Relaxed point defects in Ca2Bi2O5 (P-1)

Each is one defect in a periodic cell, named by the atoms that it adds and removes. Nearby atoms may have rearranged, and its site needn't be the most stable one. Unless it was free, the lattice is the bulk crystal's, which may come from another functional.

One interstitial Fe atom (Bi12Ca12FeO30, charge -2, atomic moments summing to 3.6 μB), loosely relaxed in r2SCAN:
55
Lattice="10.1114 0.036 0.0249 -0.625 10.1455 0.0053 -4.7661 -3.4597 8.722" pbc="T T T"
O 6.179 9.123 0.049
Bi 2.702 5.835 0.133
Ca 8.301 0.764 0.182
O 7.601 6.489 0.268
O 3.231 8.267 0.695
O 9.036 3.98 0.83
Fe 4.627 3.792 0.98
O 0.242 0.664 1.142
Ca 5.247 0.751 1.299
Ca -0.452 6.212 1.389
Ca 1.93 2.105 1.607
Bi 6.212 7.708 1.558
O 0.634 8.222 1.872
O 1.937 5.782 2.085
O 4.134 2.498 2.178
O 7.322 1.354 2.295
O 7.984 8.383 2.474
Bi 2.725 8.299 2.743
O 5.532 -0.871 2.932
Bi 0.223 -0.427 2.895
Ca -1.626 3.264 2.937
O 2.539 0.155 3.033
Bi 4.648 5.231 3.2
O -0.822 5.409 3.55
O 0.845 2.648 3.665
O 6.594 4.501 3.77
Bi 7.069 0.302 4.152
Ca 1.323 4.972 4.161
Ca 3.536 1.854 4.354
Bi -2.368 6.345 4.609
O 3.639 4.138 4.754
O -1.877 2.188 5.015
O 5.523 1.257 5.246
O 2.113 6.676 5.582
Bi 0.271 2.12 5.661
Ca 6.396 3.374 5.795
O -0.817 7.456 5.809
Bi 4.404 7.319 5.863
Bi 1.843 -1.62 6.063
O 0.515 4.109 6.231
O 2.487 1.987 6.341
O -3.358 -1.54 6.513
O -2.614 5.252 6.454
O 3.918 -1.334 6.976
Ca 2.753 4.292 7.005
Bi -1.38 -1.139 7.225
Ca -0.548 5.73 7.414
O 4.355 5.955 7.444
Ca 5.475 0.368 7.48
O -4.038 2.732 8.026
O 1.347 -1.909 8.056
Bi 2.394 0.955 8.417
Ca -3.722 5.792 8.472
O -1.52 -2.652 8.636
O -2.564 0.207 8.656

One interstitial Fe atom (Bi12Ca12FeO30, charge -4), loosely relaxed in r2SCAN:
55
Lattice="10.1114 0.036 0.0249 -0.625 10.1455 0.0053 -4.7661 -3.4597 8.722" pbc="T T T"
O 6.426 8.91 0.047
O 3.083 1.442 0.058
Fe 1.565 5.222 0.17
Ca 8.319 0.725 0.261
Bi 6.599 4.186 0.372
O 7.406 6.253 0.483
O 3.311 9.162 0.651
O 8.714 3.753 0.823
O 0.304 0.784 1.219
Ca 4.979 1.012 1.363
Ca 1.737 2.596 1.547
Ca -0.654 6.35 1.57
Bi 6.249 7.717 1.699
O 0.746 8.238 1.737
O 1.393 5.008 1.897
O 7.235 1.415 2.325
O 3.991 2.822 2.381
O 8.161 8.346 2.429
Bi 2.892 8.34 2.491
O 5.525 -0.774 2.945
Bi 0.424 -0.411 2.898
Ca -1.607 3.268 3.036
Bi 4.768 4.695 2.976
O 2.662 0.056 3.168
O 1.013 2.586 3.738
O -0.833 5.417 3.684
Bi 7.051 0.354 4.137
O 6.606 4.353 4.066
Ca 1.361 4.898 4.215
Ca 3.445 1.929 4.375
Bi -2.413 6.349 4.769
O 3.626 4.289 4.888
O -1.721 2.047 4.974
O 5.529 1.353 5.199
O 1.88 6.714 5.591
Bi 0.442 1.965 5.769
Bi 4.172 7.001 5.807
O -0.941 7.621 5.918
Ca -3.405 3.216 6.008
Bi 1.756 -1.53 6.209
O 0.758 4.001 6.229
O -3.274 -2.277 6.421
O 2.763 1.786 6.45
O -2.408 5.231 6.558
O 3.94 -1.513 6.896
Bi -1.736 -0.957 7.04
Ca 2.905 4.006 7.178
Ca 4.604 0.661 7.327
Ca -0.229 5.748 7.39
O 4.315 5.885 7.534
O 1.382 -2.18 8.149
O -3.378 0.158 8.137
O -4.446 2.724 8.073
Ca -3.605 6.201 8.386
Bi -0.91 2.549 8.614

One interstitial Fe atom (Bi12Ca12FeO30, charge -3, atomic moments summing to 1.3 μB), loosely relaxed in r2SCAN:
55
Lattice="10.1114 0.036 0.0249 -0.625 10.1455 0.0053 -4.7661 -3.4597 8.722" pbc="T T T"
Bi 2.953 5.45 0.149
O 6.147 9.275 0.133
Ca 8.292 0.884 0.201
O 7.539 6.52 0.488
O 8.791 3.967 0.741
O 3.333 8.484 0.675
Fe 4.64 3.824 1.137
Ca 5.16 0.694 1.218
O 0.173 0.775 1.259
Ca -0.344 6.16 1.321
Ca 1.899 2.187 1.516
Bi 6.155 7.826 1.61
O 0.611 8.218 1.824
O 1.926 5.624 2.045
O 4.113 2.446 2.161
O 7.249 1.413 2.299
Bi 2.716 8.257 2.648
O 7.898 8.56 2.564
Bi 0.259 -0.418 2.922
Ca -1.66 3.271 2.924
O 5.477 -0.805 3.017
O 2.567 0.092 3.035
Bi 4.724 5.167 3.195
O -0.722 5.361 3.566
O 1.108 2.586 3.746
O 6.657 4.48 3.837
Bi 7.056 0.274 4.094
Ca 1.434 4.923 4.234
Ca 3.522 1.82 4.334
Bi -2.287 6.353 4.608
O 3.705 4.097 4.802
O -1.668 2.246 5.002
O 5.576 1.342 5.165
O 2.003 6.757 5.544
Bi 0.343 2.044 5.665
Bi 4.306 7.295 5.821
Ca 6.561 3.332 5.864
O -0.796 7.47 5.892
O -3.227 -1.842 6.088
Bi 1.784 -1.53 6.069
O 0.784 3.963 6.328
O -2.48 5.235 6.428
O 2.834 1.576 6.667
O 3.939 -1.318 6.901
Ca 3.295 3.986 7.144
Bi -1.561 -1.111 7.161
Ca 5.045 0.72 7.34
Ca -0.397 5.604 7.339
O 4.329 6.082 7.497
O 5.377 3.124 7.801
O 1.392 -1.681 8.106
O -3.046 0.141 8.367
Ca -3.691 5.669 8.379
O -1.676 -2.57 8.615
Bi 2.077 1.065 8.711

One interstitial Fe atom (Bi12Ca12FeO30, charge -1, atomic moments summing to 4.4 μB), loosely relaxed in r2SCAN:
55
Lattice="10.1114 0.036 0.0249 -0.625 10.1455 0.0053 -4.7661 -3.4597 8.722" pbc="T T T"
Bi 2.74 5.64 0.091
O 6.172 9.254 0.062
Ca 8.265 0.922 0.238
O 7.567 6.599 0.229
O 8.849 4.026 0.673
O 3.321 8.388 0.676
Ca 5.073 0.638 1.113
Ca -0.516 6.294 1.339
Bi 6.165 7.784 1.542
O -0.09 1.044 1.603
Ca 1.972 2.113 1.62
O 0.62 8.254 1.8
O 2.198 5.622 2.226
O 7.037 1.628 2.259
O 4.141 2.298 2.29
O 7.957 8.345 2.501
Fe 5.763 3.085 2.602
Bi 2.73 8.337 2.708
O 5.487 -0.836 2.903
Ca -1.234 3.127 2.869
Bi 0.24 -0.452 3.001
O 2.486 0.144 3.035
Bi 4.427 5.313 3.089
O -0.704 5.407 3.489
O 6.754 4.365 3.574
O 1.065 2.703 3.769
Bi 6.989 0.291 4.111
Ca 1.364 4.923 4.278
Ca 3.392 1.848 4.454
Bi -2.276 6.343 4.517
O -1.764 2.146 4.947
O 3.73 4.189 4.856
O 5.52 1.318 5.197
Ca 6.496 3.359 5.693
Bi 0.241 1.964 5.761
O 2.137 6.585 5.803
O -0.825 7.453 5.81
Bi 4.455 7.246 5.938
Bi 1.917 -1.595 6.064
O -3.287 -1.379 6.122
O 0.701 3.961 6.325
O -2.532 5.196 6.335
O 2.806 1.279 6.629
O 3.991 -1.391 6.951
Ca 2.818 4.521 7.1
Bi -1.449 -1.099 7.164
Ca -0.471 5.608 7.276
Ca 5.265 0.484 7.353
O 4.457 6.063 7.668
O -3.918 2.895 8.049
O 1.373 -1.585 8.072
Ca -3.563 5.523 8.391
O -1.701 -2.619 8.548
O -2.785 0.177 8.558
Bi 2.149 1.066 8.639

One interstitial Fe atom (Bi12Ca12FeO30, charge +1, atomic moments summing to 3 μB), loosely relaxed in r2SCAN:
55
Lattice="10.1114 0.036 0.0249 -0.625 10.1455 0.0053 -4.7661 -3.4597 8.722" pbc="T T T"
Bi 2.702 5.609 0.113
O 6.17 9.286 0.07
Ca 8.273 0.958 0.244
O 7.541 6.603 0.184
O 8.774 4.005 0.642
O 3.318 8.321 0.677
Ca 5.094 0.642 1.096
Ca -0.586 6.329 1.347
Bi 6.171 7.8 1.529
Ca 1.965 2.06 1.591
O -0.121 1.055 1.666
O 0.632 8.234 1.828
O 4.136 2.329 2.246
O 2.316 5.523 2.194
O 6.98 1.676 2.282
O 7.994 8.33 2.463
Fe 5.72 3.09 2.566
Bi 2.741 8.341 2.712
Ca -1.287 3.123 2.84
O 5.507 -0.831 2.904
Bi 0.23 -0.486 3.014
O 2.513 0.136 3.007
Bi 4.483 5.236 3.231
O -0.72 5.375 3.479
O 6.68 4.331 3.569
O 1.097 2.65 3.829
Bi 6.986 0.294 4.114
Ca 1.356 4.965 4.264
Ca 3.439 1.8 4.45
Bi -2.249 6.378 4.53
O 3.732 4.172 4.914
O -1.727 2.19 4.974
O 5.548 1.325 5.211
Bi 0.284 2.063 5.689
Ca 6.519 3.362 5.723
O 2.151 6.6 5.773
O -0.828 7.472 5.808
Bi 4.477 7.254 5.938
Bi 1.94 -1.584 6.05
O -3.283 -1.399 6.086
O 0.664 4.001 6.341
O -2.549 5.223 6.325
O 2.79 1.245 6.592
O 4.011 -1.399 6.927
Ca 2.799 4.594 7.119
Bi -1.46 -1.126 7.155
Ca 5.256 0.473 7.349
Ca -0.509 5.636 7.307
O 4.463 6.119 7.686
O 1.396 -1.547 8.065
O -3.891 2.886 8.119
Ca -3.568 5.511 8.4
O -1.679 -2.646 8.537
O -2.811 0.156 8.554
Bi 2.137 1.068 8.586

One interstitial Fe atom (Bi12Ca12FeO30, charge +3, atomic moments summing to 4.7 μB), loosely relaxed in r2SCAN:
55
Lattice="10.1114 0.036 0.0249 -0.625 10.1455 0.0053 -4.7661 -3.4597 8.722" pbc="T T T"
O 5.982 9.535 0.069
Ca 8.276 1.145 0.398
O 7.938 6.906 0.49
O 3.205 8.174 0.582
O 8.719 3.825 0.739
Fe 8.909 8.486 0.747
O 0.329 0.829 1.142
Ca 5.208 1.11 1.271
Ca -0.263 5.823 1.437
Ca 2 2.432 1.478
Bi 6.006 8.079 1.525
O 0.394 8.243 1.731
O 1.939 5.173 1.974
O 7.794 9.138 2.126
O 7.16 1.575 2.42
O 4.112 2.772 2.397
Bi 2.759 8.312 2.599
O 5.376 -0.795 2.858
O 2.63 0.142 2.86
Bi 0.457 -0.066 2.981
Bi 4.564 4.682 3.034
Ca -1.692 3.288 3.066
O -0.728 5.307 3.621
O 6.561 4.526 3.745
O 0.952 2.296 3.808
Bi 7.024 0.367 4.121
Ca 1.367 4.855 4.269
Ca 3.44 1.742 4.424
Bi -2.3 6.334 4.615
O 3.732 4.106 4.895
O -1.849 2.145 5.097
O 5.488 1.298 5.19
Bi 0.151 1.936 5.761
Ca 6.34 3.398 5.809
O 2.042 6.49 5.795
Bi 4.318 6.959 5.945
O -0.711 7.433 5.962
Bi 1.896 -1.695 6.051
O 0.682 3.848 6.32
O -2.499 5.179 6.355
O -3.194 -2.344 6.458
O 2.881 1.533 6.786
O 4.046 -1.571 6.909
Bi -1.54 -1.179 7.023
Ca 2.858 3.993 6.99
Ca 5.111 0.476 7.317
Ca -0.431 5.55 7.305
O 4.382 5.687 7.699
O -4.06 2.713 8.036
O 1.538 -1.109 8.127
O -2.891 0.147 8.248
Ca -3.444 6.067 8.321
O -1.402 -2.362 8.706
Bi 2.118 0.963 8.66
Bi -2.182 2.142 8.71

One interstitial N atom (Bi12Ca12NO30, charge -3), loosely relaxed in r2SCAN:
55
Lattice="10.1114 0.036 0.0249 -0.625 10.1455 0.0053 -4.7661 -3.4597 8.722" pbc="T T T"
Bi 6.698 4.407 0.042
O 6.383 9.024 0.022
O 3.079 1.245 0.056
Ca 8.352 0.819 0.277
O 7.57 6.365 0.617
O 3.335 8.807 0.667
O 9.343 3.728 0.935
O 0.347 0.662 1.205
Ca 5.033 0.955 1.316
Ca 1.518 2.714 1.427
Ca -0.375 6.003 1.411
Bi 6.241 7.786 1.664
O 0.727 8.127 1.845
O 1.981 5.114 1.942
O 7.277 1.424 2.347
O 4.016 2.654 2.436
Bi 2.877 8.26 2.62
O 7.927 8.573 2.623
O 5.513 -0.767 2.94
Bi 0.375 -0.454 2.926
Ca -1.523 3.208 3.034
Bi 4.528 4.57 3.001
O 2.656 -0.094 3.311
O -0.745 5.341 3.643
O 0.939 2.587 3.686
O 6.547 4.398 3.688
Bi 6.988 0.334 4.146
Ca 1.375 4.819 4.259
Ca 3.271 1.781 4.462
Bi -2.289 6.326 4.702
O 3.734 4.116 4.942
O 5.412 1.342 5.131
O -1.83 2.247 5.245
O 2.067 6.659 5.525
Ca 6.307 3.401 5.795
Bi 4.359 7.087 5.812
Bi 0.207 1.939 5.878
O -0.753 7.341 5.941
Bi 1.837 -1.646 6.102
O -3.199 -2.026 6.23
O 0.836 3.902 6.31
O -2.507 5.169 6.483
O 4.012 -1.504 6.862
O 2.814 1.452 6.86
Bi -1.515 -1.061 7.106
Ca 3.026 4.022 7.29
Ca 4.997 0.6 7.378
Ca -0.324 5.518 7.377
O 4.391 5.911 7.499
O -4.432 2.794 7.911
O -2.908 0.345 8.059
O 1.472 -1.79 8.159
N -0.076 1.548 8.183
Ca -3.608 5.999 8.478
Bi -2.212 2.284 8.659

One interstitial N atom (Bi12Ca12NO30, charge -1), loosely relaxed in r2SCAN:
55
Lattice="10.1114 0.036 0.0249 -0.625 10.1455 0.0053 -4.7661 -3.4597 8.722" pbc="T T T"
Bi 2.637 5.681 0.064
O 6.106 9.277 0.067
Ca 8.423 0.832 0.224
O 7.515 6.546 0.252
O 3.181 8.169 0.619
O 8.874 3.937 0.678
O 0.364 0.724 1.184
Ca 5.337 1.021 1.305
Ca -0.484 6.251 1.317
Ca 2.041 2.201 1.635
Bi 6.175 7.857 1.588
O 0.659 8.18 1.907
O 2 5.563 2.048
O 7.393 1.429 2.319
O 7.983 8.518 2.408
O 4.16 2.621 2.471
Bi 2.768 8.282 2.665
Bi 4.75 4.61 2.833
O 5.525 -0.751 2.869
Bi 0.304 -0.403 2.909
Ca -1.503 3.263 2.924
O 2.596 0.113 3.035
O -0.771 5.461 3.497
O 0.769 2.635 3.647
O 6.737 4.495 3.565
Bi 7.111 0.274 4.114
Ca 1.31 4.996 4.185
Ca 3.546 1.62 4.53
Bi -2.298 6.42 4.577
N 4.264 4.443 4.933
O -1.808 2.211 5.065
O 3.03 3.757 5.114
O 5.622 1.267 5.22
Bi 0.207 2.112 5.621
Ca 6.406 3.429 5.744
O 2.163 6.551 5.699
Bi 4.427 6.934 5.793
O -0.782 7.47 5.865
Bi 2.046 -1.586 6.093
O -3.229 -1.679 6.305
O 0.466 4.039 6.327
O -2.668 5.326 6.391
O 2.875 1.027 6.657
O 4.091 -1.566 6.857
Bi -1.408 -1.146 7.159
Ca 2.619 4.538 7.193
Ca 5.347 0.296 7.327
Ca -0.627 5.7 7.431
O 4.368 5.951 7.619
O -3.992 2.775 8.024
O 1.584 -1.491 8.136
O -2.737 0.136 8.536
Ca -3.673 5.839 8.514
Bi 2.226 0.961 8.629
O -1.397 -2.585 8.675

One interstitial N atom (Bi12Ca12NO30, charge +1, atomic moments summing to 1.5 μB), loosely relaxed in r2SCAN:
55
Lattice="10.1114 0.036 0.0249 -0.625 10.1455 0.0053 -4.7661 -3.4597 8.722" pbc="T T T"
Bi 2.606 5.748 0.115
O 6.161 9.232 0.078
Ca 8.378 0.828 0.174
O 7.552 6.547 0.431
O 3.179 8.259 0.617
O 8.798 3.911 0.677
O 0.316 0.74 1.097
Ca 5.312 0.991 1.351
Ca -0.444 6.291 1.41
Ca 1.999 2.192 1.612
Bi 6.147 7.884 1.661
O 0.637 8.253 1.864
O 1.947 5.6 2.09
O 7.367 1.47 2.274
O 4.16 2.671 2.429
O 7.93 8.562 2.52
Bi 2.733 8.364 2.655
O 5.504 -0.724 2.898
Bi 0.254 -0.35 2.859
Ca -1.599 3.303 2.936
O 2.591 0.196 3.007
Bi 4.582 4.624 2.961
O -0.813 5.436 3.565
O 0.911 2.629 3.708
O 6.551 4.475 3.707
Bi 7.082 0.367 4.086
Ca 1.286 4.918 4.197
Ca 3.47 1.757 4.502
Bi -2.338 6.408 4.629
O 3.664 4.274 4.868
O -1.825 2.261 5.039
O 5.553 1.344 5.203
Bi 0.183 2.053 5.609
Bi 4.062 6.771 5.703
Ca 6.411 3.426 5.811
O 1.896 6.519 5.788
O -0.849 7.613 5.919
Bi 1.934 -1.574 5.995
O 0.589 3.943 6.325
N -3.116 -1.262 6.361
O -2.528 5.244 6.406
O -3.361 -2.49 6.583
O 2.858 1.426 6.725
O 4.035 -1.575 6.755
Ca 2.688 4.235 7.208
Bi -0.992 -0.981 7.424
Ca 5.25 0.484 7.38
Ca -0.5 5.683 7.401
O 4.294 5.798 7.494
O 1.408 -1.427 8.041
O -4.035 2.747 8.046
Ca -3.677 5.894 8.437
O -2.672 0.181 8.555
O -1.374 -2.524 8.713
Bi 2.187 1.073 8.678

One interstitial N atom (Bi12Ca12NO30, charge +3), loosely relaxed in r2SCAN:
55
Lattice="10.1114 0.036 0.0249 -0.625 10.1455 0.0053 -4.7661 -3.4597 8.722" pbc="T T T"
Ca 8.342 0.902 0.104
Bi 2.635 5.645 0.064
O 6.138 9.346 0.135
O 7.51 6.663 0.307
O 3.252 8.188 0.641
O 8.729 4.021 0.719
Ca 5.048 0.961 1.177
Ca -0.607 6.313 1.395
Ca 1.905 2.087 1.548
Bi 6.13 7.876 1.602
O -0.185 1.078 1.683
O 0.621 8.239 1.862
O 2.237 5.352 2.176
O 7.07 1.851 2.281
O 3.98 2.733 2.34
N 6.508 3.013 2.261
O 7.938 8.425 2.601
Bi 2.749 8.415 2.671
O 5.485 -0.634 2.884
O 2.589 0.217 2.895
Ca -1.006 3.054 2.889
Bi 4.246 4.711 2.899
Bi 0.213 -0.471 3.028
O 6.679 3.693 3.309
O -0.795 5.324 3.511
O 1.118 2.655 3.888
Bi 6.958 0.123 4.327
Ca 1.289 5.013 4.358
Ca 3.427 1.791 4.474
Bi -2.234 6.44 4.589
O 3.703 4.25 4.861
O -1.679 2.151 5.022
O 5.536 1.321 5.25
Bi 0.308 2.065 5.762
Ca 6.569 3.289 5.768
O 2.127 6.615 5.832
Bi 4.376 7.126 5.816
O -0.817 7.471 5.805
O -3.226 -1.492 5.937
Bi 1.956 -1.542 6.076
O -2.583 5.21 6.309
O 0.648 4.012 6.406
O 2.875 1.358 6.683
O 4.072 -1.406 6.801
Bi -1.468 -1.093 7.148
Ca 2.791 4.517 7.162
Ca 5.136 0.533 7.397
Ca -0.523 5.653 7.394
O 4.446 6.108 7.619
O 1.455 -1.461 8.099
O -3.959 2.904 8.114
Ca -3.599 5.521 8.397
O -2.862 0.155 8.455
O -1.646 -2.605 8.556
Bi 2.115 1.138 8.626

One interstitial N atom (Bi12Ca12NO30, charge -2, atomic moments summing to 0.8 μB), loosely relaxed in r2SCAN:
55
Lattice="10.1114 0.036 0.0249 -0.625 10.1455 0.0053 -4.7661 -3.4597 8.722" pbc="T T T"
O 3.267 1.059 0.04
O 6.213 9.154 0.048
Bi 6.89 4.462 0.059
Ca 8.374 0.812 0.24
O 7.577 6.522 0.498
O 3.209 8.363 0.641
O 8.91 3.895 0.799
O 0.349 0.747 1.171
Ca 5.218 1.054 1.311
Ca -0.432 6.134 1.412
Ca 1.877 2.476 1.564
Bi 6.201 7.836 1.647
O 0.66 8.172 1.908
O 1.96 5.113 1.994
O 7.328 1.441 2.354
O 4.09 2.683 2.442
O 7.894 8.663 2.561
Bi 2.813 8.342 2.679
O 5.471 -0.716 2.867
Bi 0.337 -0.355 2.914
Ca -1.498 3.219 3.037
Bi 4.556 4.611 3.022
O 2.624 0.111 3.063
O -0.759 5.369 3.599
O 0.917 2.592 3.679
O 6.572 4.412 3.689
Bi 7.02 0.315 4.129
Ca 1.334 4.825 4.244
Ca 3.325 1.774 4.509
Bi -2.3 6.338 4.688
O 3.759 4.106 4.946
O 5.446 1.306 5.153
O -1.845 2.181 5.183
O 2.09 6.499 5.746
Ca 6.318 3.378 5.783
Bi 4.39 7.034 5.838
Bi 0.18 1.91 5.878
O -0.741 7.321 5.97
Bi 1.879 -1.725 6.072
O -3.169 -2.115 6.285
O 0.721 3.895 6.28
O -2.563 5.163 6.445
O 4.062 -1.519 6.824
O 2.848 1.448 6.826
Bi -1.503 -1.127 7.137
Ca 2.839 4.225 7.201
Ca 5.057 0.542 7.356
Ca -0.456 5.465 7.406
O 4.391 5.894 7.555
O -4.265 2.736 7.967
O 1.561 -1.568 8.135
O -2.931 0.158 8.24
N -0.134 1.614 8.216
Ca -3.624 5.937 8.499
Bi -2.235 2.185 8.716

One interstitial N atom (Bi12Ca12NO30, atomic moments summing to 0.7 μB), loosely relaxed in r2SCAN:
55
Lattice="10.1114 0.036 0.0249 -0.625 10.1455 0.0053 -4.7661 -3.4597 8.722" pbc="T T T"
Bi 2.648 5.687 0.072
O 6.104 9.289 0.094
Ca 8.413 0.874 0.224
O 7.482 6.55 0.266
O 3.183 8.147 0.619
O 8.843 3.932 0.66
O 0.347 0.717 1.189
Ca 5.334 1.007 1.296
Ca -0.535 6.26 1.308
Ca 2.03 2.191 1.639
Bi 6.148 7.865 1.617
O 0.649 8.153 1.911
O 2.108 5.538 2.092
O 7.389 1.428 2.314
O 7.969 8.498 2.437
O 4.167 2.623 2.496
Bi 4.789 4.601 2.709
Bi 2.756 8.257 2.661
O 5.513 -0.738 2.896
Bi 0.292 -0.423 2.909
Ca -1.504 3.255 2.915
O 2.589 0.095 2.994
O -0.792 5.446 3.48
O 6.699 4.442 3.591
O 0.811 2.648 3.664
Bi 7.107 0.303 4.111
Ca 1.268 4.998 4.181
Ca 3.542 1.517 4.498
Bi -2.309 6.406 4.572
N 4.271 4.431 4.897
O -1.788 2.22 5.058
O 3.15 3.783 5.11
O 5.619 1.304 5.223
Bi 0.226 2.106 5.626
O 2.167 6.532 5.706
Ca 6.469 3.418 5.775
Bi 4.482 7.071 5.842
O -0.785 7.447 5.851
Bi 1.993 -1.639 6.058
O -3.277 -1.697 6.347
O 0.519 4.042 6.308
O -2.654 5.322 6.399
O 2.866 1.093 6.635
O 4.08 -1.514 6.821
Bi -1.426 -1.161 7.171
Ca 2.604 4.574 7.249
Ca 5.341 0.349 7.346
Ca -0.623 5.685 7.434
O 4.375 5.98 7.6
O -3.993 2.765 8.049
O 1.564 -1.49 8.106
O -2.729 0.132 8.536
Ca -3.67 5.832 8.531
Bi 2.203 0.968 8.595
O -1.396 -2.592 8.677

One interstitial N atom (Bi12Ca12NO30, charge +2, atomic moments summing to 0.8 μB), loosely relaxed in r2SCAN:
55
Lattice="10.1114 0.036 0.0249 -0.625 10.1455 0.0053 -4.7661 -3.4597 8.722" pbc="T T T"
Bi 2.654 5.657 0.082
O 6.156 9.325 0.102
Ca 8.328 0.91 0.16
O 7.525 6.649 0.3
O 3.23 8.153 0.621
O 8.811 4.048 0.691
Ca 5.089 1.079 1.24
Ca -0.578 6.299 1.371
Ca 1.884 2.108 1.537
Bi 6.138 7.88 1.583
O -0.147 1.074 1.673
O 0.608 8.25 1.85
N 6.543 3.005 2.186
O 2.268 5.396 2.172
O 7.136 1.764 2.29
O 3.883 2.715 2.383
O 7.914 8.466 2.593
Bi 2.752 8.401 2.663
O 5.451 -0.648 2.845
O 2.561 0.204 2.916
Ca -1.09 3.062 2.891
Bi 4.324 4.634 2.94
Bi 0.228 -0.46 3.032
O 6.611 3.688 3.34
O -0.768 5.343 3.504
O 1.061 2.651 3.91
Bi 6.938 0.195 4.258
Ca 1.324 5.011 4.326
Ca 3.374 1.786 4.493
Bi -2.228 6.437 4.573
O 3.73 4.231 4.908
O -1.72 2.129 5.06
O 5.494 1.316 5.237
Ca 6.518 3.312 5.71
Bi 0.271 2.091 5.8
O 2.148 6.628 5.803
Bi 4.4 7.121 5.823
O -0.819 7.48 5.793
O -3.231 -1.499 5.954
Bi 1.996 -1.515 6.089
O -2.586 5.216 6.298
O 0.633 4.054 6.397
O 2.82 1.219 6.673
O 4.089 -1.429 6.829
Bi -1.482 -1.093 7.131
Ca 2.767 4.55 7.181
Ca 5.165 0.514 7.374
Ca -0.531 5.701 7.415
O 4.447 6.102 7.629
O 1.485 -1.443 8.106
O -3.944 2.908 8.101
O -2.85 0.158 8.45
Ca -3.596 5.51 8.387
O -1.605 -2.602 8.566
Bi 2.142 1.077 8.675
